Relaxed structures: In0.5625Ga0.4375As/In0.75Al0.25As0.6875P0.3125 on InP(001)

Each layer is strained to the substrate's lattice, and an alloy is one quasirandom cell.

A superlattice of the two layers (Al5As42Ga11In32P6), relaxed in r2SCAN:
96
Lattice="8.3226 0 0 0 8.3226 0 0 0 35.5365" pbc="T T T"
Ga 4.172 4.178 0.837
In 8.311 4.17 0.768
In 4.163 8.304 0.885
In 8.321 8.306 0.873
As 2.158 4.241 2.239
As 6.166 4.157 2.295
As 2.076 8.229 2.436
As 6.245 0.006 2.47
Ga 2.093 6.17 3.747
Ga 6.233 6.185 3.732
In 2.092 2.139 3.8
Ga 6.23 2.139 3.754
As 4.169 6.144 5.105
As 8.318 6.133 5.09
As 4.282 2.176 5.231
As 8.203 2.183 5.213
Ga 4.202 4.201 6.604
Ga 8.283 4.199 6.604
In 4.202 8.282 6.622
In 8.278 8.282 6.627
As 2.084 4.169 7.901
As 6.241 4.268 8.023
As 2.089 0.009 8.123
As 6.228 8.218 8.245
In 6.227 2.149 9.591
In 2.106 2.161 9.587
In 2.103 6.178 9.58
Ga 6.23 6.173 9.579
As 8.216 6.194 10.993
As 0.005 2.113 11.12
As 4.277 6.12 11.07
As 4.168 2.21 11.199
Ga 4.21 4.21 12.623
In 4.212 8.286 12.56
In 8.271 8.274 12.564
In 8.285 4.199 12.665
As 2.2 4.283 14.04
As 2.082 8.204 14.046
As 6.24 0 14.205
As 6.13 4.169 14.177
In 2.114 2.077 15.463
Ga 6.2 2.085 15.548
Ga 2.121 6.251 15.502
Ga 6.209 6.244 15.551
As 0.022 6.216 16.831
As 8.246 2.111 16.896
As 4.145 6.338 16.939
As 4.23 1.987 17.003
In 4.13 4.177 18.434
In 0 8.308 18.408
Al 4.165 8.311 18.415
In 0.039 4.181 18.477
As 2.192 0.013 19.878
As 6.134 8.302 19.864
P 2.106 4.151 19.959
As 6.225 4.177 19.961
In 2.149 6.215 21.436
In 2.144 2.11 21.48
In 6.188 2.055 21.454
In 6.178 6.266 21.489
As 0.01 6.238 22.921
As 8.307 2.092 22.955
As 4.191 2.097 23.148
As 4.154 6.232 23.137
Al 4.22 4.172 24.516
In 8.248 4.186 24.521
Al 4.178 8.319 24.459
In 8.299 8.309 24.471
As 2.185 0.012 25.85
As 2.186 4.149 25.878
As 6.128 8.228 25.946
P 6.11 4.256 25.975
In 2.131 2.063 27.438
In 6.186 2.107 27.401
Al 6.137 6.21 27.372
In 2.17 6.257 27.401
As 8.213 6.232 28.712
P 8.316 2.086 28.803
P 4.269 6.323 28.869
P 4.167 1.993 28.954
Al 4.189 8.306 30.228
In 8.293 0.016 30.275
In 0.028 4.141 30.286
In 4.15 4.175 30.297
As 6.114 0.015 31.738
As 2.203 8.305 31.681
As 6.251 4.141 31.817
P 2.087 4.169 31.772
In 2.135 2.098 33.253
In 2.125 6.216 33.274
In 6.205 6.257 33.305
In 6.193 2.061 33.363
As 0.032 2.039 34.807
As 0.005 6.277 34.786
As 4.165 6.154 34.921
As 4.131 2.165 34.961
